Relaxed structures from a DFT study of F on O's site in a stack of amorphous Al2O3 between W(110) electrodes

They can include metastable forms and reference structures, such as a clean host or a free molecule. Learned potentials proposed many of the starting structures, and made any amorphous part.

A periodic cell (Al66FO98W80), relaxed in r2SCAN:
245
Lattice="10.3903 0 0 -0.9665 10.9352 0 0.3801 0.9624 27.1778" pbc="T T T"
W 2.158 0.189 0.049
W 1.95 2.957 0.033
W 6.902 7.084 0.075
W 1.398 8.49 0.085
W 9.245 9.003 0.056
W 6.505 9.839 0.083
W 4.422 5.003 0.15
W 8.516 2.621 2.143
W 6.08 0.585 2.23
W 3.455 1.241 2.236
W 0.777 1.944 2.184
W 5.868 3.308 2.223
W 3.174 3.966 2.225
W 0.511 4.703 2.151
W 8.281 5.344 2.15
W 2.944 6.746 2.214
W 0.287 7.391 2.191
W 8.036 8.074 2.229
W 5.342 8.777 2.237
W 2.709 9.454 2.206
W 7.779 10.825 2.195
W 5.617 6.054 2.251
W 0.039 10.149 2.256
W 9.957 0.93 4.443
W 7.304 1.59 4.419
W 4.643 2.284 4.448
W 1.983 2.973 4.435
W 9.716 3.651 4.425
W 7.067 4.325 4.423
W 4.394 5.027 4.447
W 1.733 5.706 4.434
W 9.473 6.382 4.444
W 4.145 7.753 4.449
W 2.228 0.239 4.452
W 6.813 7.063 4.453
W 1.493 8.436 4.461
W 9.234 9.118 4.461
W 6.574 9.798 4.451
W 3.911 10.482 4.468
W 5.862 3.287 6.647
W 6.107 0.582 6.684
W 3.442 1.261 6.715
W 0.798 1.929 6.703
W 8.512 2.636 6.659
W 3.198 3.977 6.656
W 0.534 4.682 6.67
W 8.254 5.39 6.654
W 5.598 6.025 6.672
W 2.934 6.728 6.701
W 0.288 7.42 6.713
W 8.039 8.085 6.68
W 5.379 8.754 6.686
W 2.708 9.453 6.706
W 0.075 10.136 6.711
W 7.794 10.823 6.659
W 9.992 0.929 8.794
W 9.627 3.717 8.789
W 1.814 5.634 8.818
W 6.635 9.689 8.767
W 7.31 1.547 8.902
W 4.567 2.269 8.91
W 1.986 3.02 8.914
W 7.057 4.257 8.87
W 4.378 4.954 8.872
W 9.537 6.443 8.905
W 4.185 7.737 8.947
W 9.247 9.223 8.919
W 3.976 10.368 8.89
W 6.858 7.019 8.968
W 1.373 11.062 9.007
W 1.606 8.483 9.053
O 0.239 2.467 10.103
O 5.645 0.937 10.152
O 2.981 1.794 10.324
O 0.932 6.824 10.285
F 7.975 0.9 10.994
Al 8.12 7.815 11.074
Al 5.591 3.652 11.199
Al 8.044 5.08 11.152
Al 5.214 6.591 11.21
O 8.643 9.444 11.361
Al 2.092 7.088 11.686
Al 2.041 10.11 11.675
Al 0.035 2.795 11.82
Al 6.185 0.669 11.857
O 9.345 4.133 12.145
O 6.309 5.095 12.117
O 3.608 6.127 12.132
Al 2.95 1.969 12.171
O 8.744 6.545 12.176
O 6.259 2.37 12.301
O 1.665 3.249 12.302
Al 8.021 10.77 12.314
O 4.102 3.418 12.387
O 1.994 0.465 12.464
O 3.533 11.105 12.457
O 9.925 1.317 12.557
O 1.252 5.891 12.748
O 5.952 7.459 12.673
O 1.594 8.598 12.653
O 6.278 10.387 12.676
Al 2.676 4.681 12.876
Al 9.96 5.57 13.007
Al 5.815 8.96 13.557
Al 6.055 5.885 13.705
Al 0.768 0.575 13.787
Al 5.238 2.678 13.766
O 8.799 10.352 13.977
O 4.204 9.292 14.217
O 3.638 1.763 14.299
Al 0.868 8.558 14.323
Al 3.682 11.07 14.448
O 6.074 1.232 14.575
O 0.841 2.216 14.633
O 5.56 4.215 14.623
O 2.836 4.38 14.634
O 9.884 5.111 14.709
O 4.796 6.609 14.849
O 8.142 3.098 14.929
O 7.384 6.01 14.929
O 6.862 8.617 14.942
O 0.884 10.269 14.861
O 9.675 7.87 14.952
Al 9.876 3.346 15.084
O 2.043 7.713 15.324
Al 3.766 7.971 15.338
Al 8.496 9.225 15.275
Al 2.517 2.694 15.42
Al 7.417 1.578 15.761
Al 7.004 4.29 15.831
Al 9.062 6.334 15.834
Al 4.098 4.997 15.869
Al 6.237 7.247 16.044
O 3.327 10.63 16.254
O 9.171 1.315 16.429
Al 1.558 10.525 16.539
O 1.963 1.27 16.724
O 0.294 3.466 16.723
O 4.861 8.356 16.716
O 6.146 10.981 16.741
O 6.536 2.8 16.765
O 3.526 3.446 16.759
O 5.805 5.475 16.819
O 3.201 6.175 16.964
O 8.73 9.698 16.958
O 8.298 4.941 17.079
Al 1.641 7.21 17.093
Al 0.325 1.746 17.181
O 0.09 6.243 17.189
O 7.685 7.316 17.164
Al 4.762 10.052 17.244
O 1.245 9.012 17.375
Al 9.895 4.631 17.754
Al 7.691 11.076 17.767
Al 6.907 5.806 18.229
Al 8.451 8.53 18.339
Al 6.396 2.58 18.453
Al 3.366 3.126 18.465
O 10.293 0.912 18.703
Al 3.726 6.383 18.709
O 7.732 1.497 18.901
O 4.731 2.034 18.911
O 2.282 7.394 18.864
O 5.456 6.768 19.044
O 7.328 9.759 19.005
O 4.637 10.266 19.012
O 9.748 3.747 19.236
O 6.62 4.231 19.161
Al 1.378 8.921 19.229
O 1.784 10.772 19.157
O 1.88 2.607 19.289
O 3.509 4.699 19.292
O -0.381 8.359 19.344
O 7.939 6.979 19.616
Al 1.365 0.928 19.752
Al 3.507 11.39 19.779
Al 8.893 2.157 20.132
Al 6.247 10.48 20.261
Al 0.738 3.771 20.447
Al 9.557 7.064 20.455
Al 6.307 7.301 20.471
Al 6.508 4.146 20.921
O 0.111 5.568 20.904
O 6.03 0.752 21.114
O 10.389 2.325 21.139
Al 3.571 4.731 21.087
O 1.827 8.826 21.071
O 3.7 6.448 21.229
O 6.089 8.873 21.243
O 7.639 11.497 21.184
O 3.61 0.787 21.327
O 7.688 2.946 21.284
O 0.096 10.963 21.261
O 4.888 3.576 21.43
O 6.593 5.838 21.482
O 2.133 3.877 21.614
Al 1.618 10.38 21.927
Al 2.735 7.625 22.064
Al 4.755 1.885 22.163
O 9.469 7.511 22.164
Al 10.272 0.913 22.337
Al 7.405 1.373 22.368
Al -0.05 5.926 22.695
O 3.864 8.809 22.816
Al 7.185 6.068 23.119
Al 5.743 9.057 23.075
O 8.668 5.139 23.201
O 1.56 6.719 23.153
O 6.085 2.119 23.339
Al 2.083 3.235 23.298
O 6.385 10.692 23.412
O 1.167 1.678 23.476
O 8.928 1.895 23.457
O 7.191 7.839 23.48
O 9.027 10.304 23.46
O 3.59 2.066 23.636
Al 8.912 8.519 23.554
O 1.84 10.256 23.677
O 0.525 4.381 23.75
O 3.082 4.577 24.023
Al 9.225 3.636 24.06
O 5.768 5.7 24.062
Al 3.419 9.517 24.437
Al 7.753 11.067 24.494
Al 1.348 11.755 24.586
Al 1.805 5.674 24.658
Al 5.079 1.966 24.817
O 9.696 7.61 24.847
O 5.125 8.67 24.814
O 4.026 11.104 25.037
Al 4.556 4.715 25.052
Al 5.825 7.092 25.259
O 8.529 4.019 25.691
O 2.82 8.505 25.822
O 7.898 9.718 25.807
O 8.662 1.294 25.899
W 9.923 7.291 26.696
W 7.649 2.62 27.121
W 5.075 3.187 27.15
W 10.125 4.573 27.127
W 2.13 6.624 27.075
W 4.555 8.681 27.147
W 4.286 11.391 27.124
W 10.418 1.748 27.171
W 7.451 5.366 27.156

A periodic cell (Al66FO98W80), relaxed in r2SCAN:
245
Lattice="10.3903 0 0 -0.9665 10.9352 0 0.3801 0.9624 27.1778" pbc="T T T"
W 9.925 0.815 0.02
W 2.049 0.221 0.058
W 1.841 2.988 0.052
W 6.794 7.119 0.095
W 1.299 8.522 0.086
W 9.142 9.033 0.079
W 6.402 9.87 0.097
W 4.311 5.031 0.156
W 5.962 0.621 2.249
W 0.658 1.976 2.206
W 8.397 2.656 2.164
W 5.748 3.343 2.238
W 3.053 4 2.239
W 0.391 4.739 2.173
W 8.162 5.381 2.17
W 2.828 6.785 2.23
W 0.169 7.431 2.209
W 2.588 9.492 2.222
W 7.66 10.863 2.217
W 3.331 1.277 2.255
W 5.497 6.091 2.267
W 7.917 8.115 2.25
W 5.225 8.815 2.26
W -0.079 10.184 2.278
W 7.176 1.63 4.45
W 9.582 3.691 4.445
W 6.937 4.368 4.442
W 1.598 5.752 4.448
W 2.091 0.277 4.477
W 9.824 0.968 4.476
W 4.51 2.323 4.46
W 1.843 3.012 4.457
W 4.258 5.071 4.461
W 9.34 6.43 4.461
W 6.681 7.109 4.472
W 4.012 7.799 4.462
W 1.362 8.479 4.487
W 9.103 9.165 4.49
W 6.44 9.841 4.481
W 3.78 10.524 4.489
W 5.955 0.634 6.714
W 3.287 1.305 6.717
W 0.642 1.976 6.729
W 8.368 2.678 6.693
W 5.715 3.354 6.651
W 3.054 4.032 6.656
W 0.384 4.736 6.679
W 8.111 5.438 6.669
W 5.453 6.084 6.683
W 2.789 6.784 6.718
W 0.133 7.477 6.74
W 7.902 8.137 6.707
W 5.231 8.81 6.721
W 2.559 9.512 6.726
W 7.653 10.863 6.726
W -0.081 10.193 6.765
W 9.485 3.76 8.805
W 1.646 5.69 8.826
W 6.445 9.744 8.828
W 9.792 0.923 8.919
W 7.031 1.666 8.905
W 4.418 2.328 8.882
W 1.817 3.108 8.901
W 6.889 4.333 8.874
W 4.224 5.033 8.884
W 9.37 6.473 8.928
W 3.757 10.441 8.945
W 6.714 7.109 8.961
W 3.977 7.76 8.973
W 1.417 8.52 9.035
W 9.034 9.263 9.046
W 1.245 11.131 9.018
O 0.154 2.537 10.117
O 5.43 10.925 10.196
O 2.813 1.92 10.286
O 0.741 6.912 10.282
F 8.641 0.902 10.866
Al 5.612 3.503 11.1
Al 5.227 6.465 11.135
Al 8.058 5.003 11.15
Al 7.805 7.757 11.268
O 8.66 9.312 11.305
Al 2.146 7.094 11.558
Al 2.174 10.118 11.666
Al 6.253 0.49 11.893
Al 0.044 2.781 11.852
Al 2.908 2.064 12.071
O 6.341 5.008 12.093
O 8.735 6.48 12.141
O 6.314 2.219 12.199
O 9.348 4.1 12.16
O 3.695 6.137 12.159
O 1.663 3.312 12.336
Al 8.247 10.741 12.28
O 4.16 3.354 12.361
O 2.146 0.498 12.464
O 3.67 10.945 12.48
O 6.237 7.481 12.571
O 1.69 8.602 12.604
O 10.086 1.318 12.7
O 1.305 5.916 12.677
O 6.508 10.392 12.688
Al 2.729 4.724 12.89
Al 10.012 5.561 12.96
Al 5.995 8.955 13.556
Al 5.341 2.609 13.722
Al 6.204 5.821 13.673
Al 0.953 0.55 13.83
O 9.044 10.23 13.912
O 4.389 9.249 14.221
Al 1.004 8.537 14.283
O 3.807 1.718 14.363
O 6.225 1.175 14.53
Al 3.813 11.022 14.466
O 5.69 4.157 14.585
O 2.963 4.364 14.626
O 1.014 2.183 14.695
O 10.021 5.071 14.669
O 4.965 6.599 14.779
O 8.277 3.065 14.92
O 7.522 5.966 14.903
O 9.826 7.816 14.942
O 7.032 8.582 14.925
O 1.064 10.249 14.86
Al 10.015 3.313 15.078
O 2.181 7.696 15.289
Al 3.909 7.926 15.323
Al 8.665 9.181 15.258
Al 2.68 2.658 15.433
Al 7.544 1.537 15.737
Al 7.127 4.244 15.811
Al 9.207 6.28 15.809
Al 4.232 4.963 15.855
Al 6.381 7.214 16.009
O 3.47 10.57 16.26
O 9.303 1.255 16.38
Al 1.704 10.492 16.554
O 6.645 2.756 16.738
O 0.388 3.43 16.737
O 5.013 8.312 16.697
O 6.27 10.952 16.736
O 2.119 1.237 16.758
O 3.639 3.443 16.774
O 5.915 5.44 16.78
O 3.333 6.173 16.916
O 8.843 9.654 16.944
Al 0.454 1.699 17.139
O 8.404 4.909 17.062
Al 1.749 7.186 17.054
O 0.21 6.196 17.161
O 7.786 7.275 17.165
Al 4.902 10.003 17.244
O 1.34 8.974 17.355
Al 9.991 4.598 17.755
Al 7.82 11.053 17.759
Al 6.994 5.783 18.215
Al 8.537 8.501 18.326
Al 6.478 2.552 18.428
Al 3.44 3.098 18.476
O 10.409 0.862 18.655
Al 3.814 6.353 18.675
O 2.375 7.359 18.836
O 7.833 1.493 18.885
O 4.814 2.008 18.903
O 5.531 6.734 19.03
O 7.43 9.743 18.999
O 4.742 10.241 19.002
O 6.685 4.209 19.142
O 9.809 3.738 19.244
Al 1.457 8.875 19.212
O 1.882 10.723 19.152
O 1.957 2.576 19.312
O 3.562 4.686 19.286
O -0.302 8.316 19.323
O 8 6.961 19.62
Al 1.46 0.88 19.717
Al 3.614 11.364 19.792
Al 8.922 2.178 20.159
Al 6.324 10.461 20.246
Al 0.778 3.755 20.465
Al 9.612 7.054 20.462
Al 6.367 7.288 20.461
Al 6.53 4.141 20.904
O 0.146 5.559 20.922
Al 3.598 4.727 21.085
O 1.847 8.796 21.061
O 5.112 11.668 21.088
O 10.397 2.344 21.174
O 6.125 8.863 21.223
O 0.139 10.973 21.249
O 7.679 11.495 21.191
O 3.662 0.762 21.319
O 7.699 2.939 21.29
O 3.731 6.435 21.257
O 4.912 3.569 21.418
O 6.615 5.827 21.481
O 2.166 3.875 21.625
Al 1.655 10.36 21.91
Al 2.751 7.61 22.071
Al 4.757 1.893 22.168
O 9.496 7.515 22.165
Al 10.298 0.91 22.337
Al 7.415 1.361 22.365
Al -0.043 5.92 22.707
O 3.865 8.828 22.795
Al 7.18 6.075 23.131
Al 5.746 9.054 23.06
O 8.669 5.15 23.214
O 1.566 6.725 23.172
O 6.088 2.103 23.34
Al 2.081 3.24 23.311
O 6.383 10.69 23.406
O 1.175 1.679 23.482
O 8.927 1.895 23.477
O 7.191 7.85 23.452
Al 8.904 8.526 23.536
O 9.024 10.311 23.473
O 3.593 2.076 23.631
O 1.84 10.256 23.665
O 0.521 4.381 23.761
O 3.072 4.583 24.041
Al 9.211 3.642 24.081
O 5.76 5.706 24.071
Al 3.413 9.524 24.43
Al 7.739 11.087 24.502
Al 1.354 11.75 24.584
Al 1.806 5.686 24.676
Al 5.076 1.976 24.82
O 5.097 8.672 24.799
O 9.639 7.63 24.865
Al 4.548 4.715 25.057
O 3.988 11.118 25.051
Al 5.748 7.092 25.28
O 8.457 4.041 25.696
O 2.759 8.557 25.827
O 7.82 9.754 25.831
O 8.56 1.318 25.913
W 9.823 7.325 26.713
W 7.545 2.65 27.13
W 2.019 6.652 27.104
W 4.18 11.424 27.147
W 4.975 3.209 27.165
W 10.01 4.6 27.15
W 7.348 5.4 27.17
W 4.452 8.706 27.172
